Relaxed structures: WSeTe on PbFI

In the stack, the two sheets are strained by up to about 3% to share a cell.

The stack (F20I20Pb20Se17Te17W17), relaxed in r2SCAN+rVV10:
111
Lattice="9.1912 0 0 0.3182 18.851 0 0 0 27.485" pbc="T T F"
I 4.596 0 6.997
I 8.304 1.885 6.997
I 2.821 3.77 6.997
I 6.529 5.655 6.997
I 1.046 7.54 6.997
I 4.755 9.425 6.997
I 8.463 11.311 6.997
I 2.98 13.196 6.997
I 6.688 15.081 6.997
I 1.206 16.966 6.997
Pb 1.854 0.942 8.606
Pb 5.562 2.828 8.606
Pb 0.079 4.713 8.606
Pb 3.788 6.598 8.606
Pb 7.496 8.483 8.606
Pb 2.013 10.368 8.606
Pb 5.722 12.253 8.606
Pb 0.239 14.138 8.606
Pb 3.947 16.023 8.606
Pb 7.655 17.908 8.606
F 0 0 10.064
F 6.45 0.944 10.063
F 3.708 1.886 10.065
F 0.968 2.828 10.064
F 7.418 3.77 10.065
F 4.675 4.713 10.064
F 1.933 5.655 10.065
F 8.383 6.597 10.064
F 5.642 7.54 10.065
F 2.901 8.482 10.064
F 0.159 9.426 10.064
F 6.609 10.369 10.063
F 3.867 11.311 10.065
F 1.126 12.253 10.064
F 7.576 13.195 10.065
F 4.834 14.138 10.064
F 2.092 15.081 10.064
F 8.542 16.023 10.063
F 5.801 16.965 10.064
F 3.06 17.907 10.063
Pb 4.595 -0.001 11.514
Pb 8.303 1.885 11.513
Pb 2.82 3.771 11.513
Pb 6.529 5.655 11.513
Pb 1.046 7.54 11.514
Pb 4.755 9.426 11.514
Pb 8.463 11.31 11.513
Pb 2.981 13.195 11.513
Pb 6.69 15.082 11.513
Pb 1.206 16.966 11.513
I 1.857 0.938 13.122
I 5.569 2.828 13.122
I 0.082 4.715 13.129
I 3.787 6.598 13.131
I 7.497 8.484 13.13
I 2.014 10.367 13.131
I 5.717 12.25 13.126
I 9.425 14.14 13.12
I 3.946 16.028 13.125
I 7.654 17.907 13.128
Te 7.529 0.544 17.017
Te 1.599 1.653 17.025
Te 4.859 2.757 17.025
Te 8.122 3.864 17.018
Te 2.198 4.974 17.014
Te 5.463 6.083 17.015
Te 8.724 7.191 17.015
Te 2.793 8.303 17.015
Te 6.053 9.413 17.014
Te 9.317 10.521 17.013
Te 3.392 11.631 17.015
Te 6.657 12.74 17.023
Te 0.728 13.844 17.027
Te 3.988 14.95 17.022
Te 7.249 16.061 17.013
Te 1.321 17.173 17.01
Te 4.585 18.283 17.011
W 0.302 0.169 18.871
W 3.564 1.277 18.874
W 6.827 2.387 18.874
W 0.898 3.498 18.873
W 4.161 4.606 18.872
W 7.424 5.714 18.872
W 1.496 6.822 18.87
W 4.758 7.931 18.869
W 8.021 9.04 18.868
W 2.092 10.151 18.868
W 5.355 11.259 18.871
W 8.619 12.365 18.875
W 2.69 13.475 18.876
W 5.953 14.586 18.873
W 9.214 15.695 18.871
W 3.286 16.803 18.868
W 6.549 17.911 18.867
Se 7.529 0.539 20.481
Se 1.6 1.649 20.482
Se 4.863 2.758 20.483
Se 8.126 3.867 20.482
Se 2.198 4.976 20.48
Se 5.46 6.085 20.481
Se 8.724 7.194 20.481
Se 2.794 8.303 20.48
Se 6.057 9.411 20.48
Se 9.32 10.519 20.48
Se 3.391 11.628 20.482
Se 6.654 12.738 20.483
Se 0.725 13.847 20.483
Se 3.988 14.957 20.482
Se 7.251 16.065 20.481
Se 1.323 17.173 20.48
Se 4.585 18.281 20.48
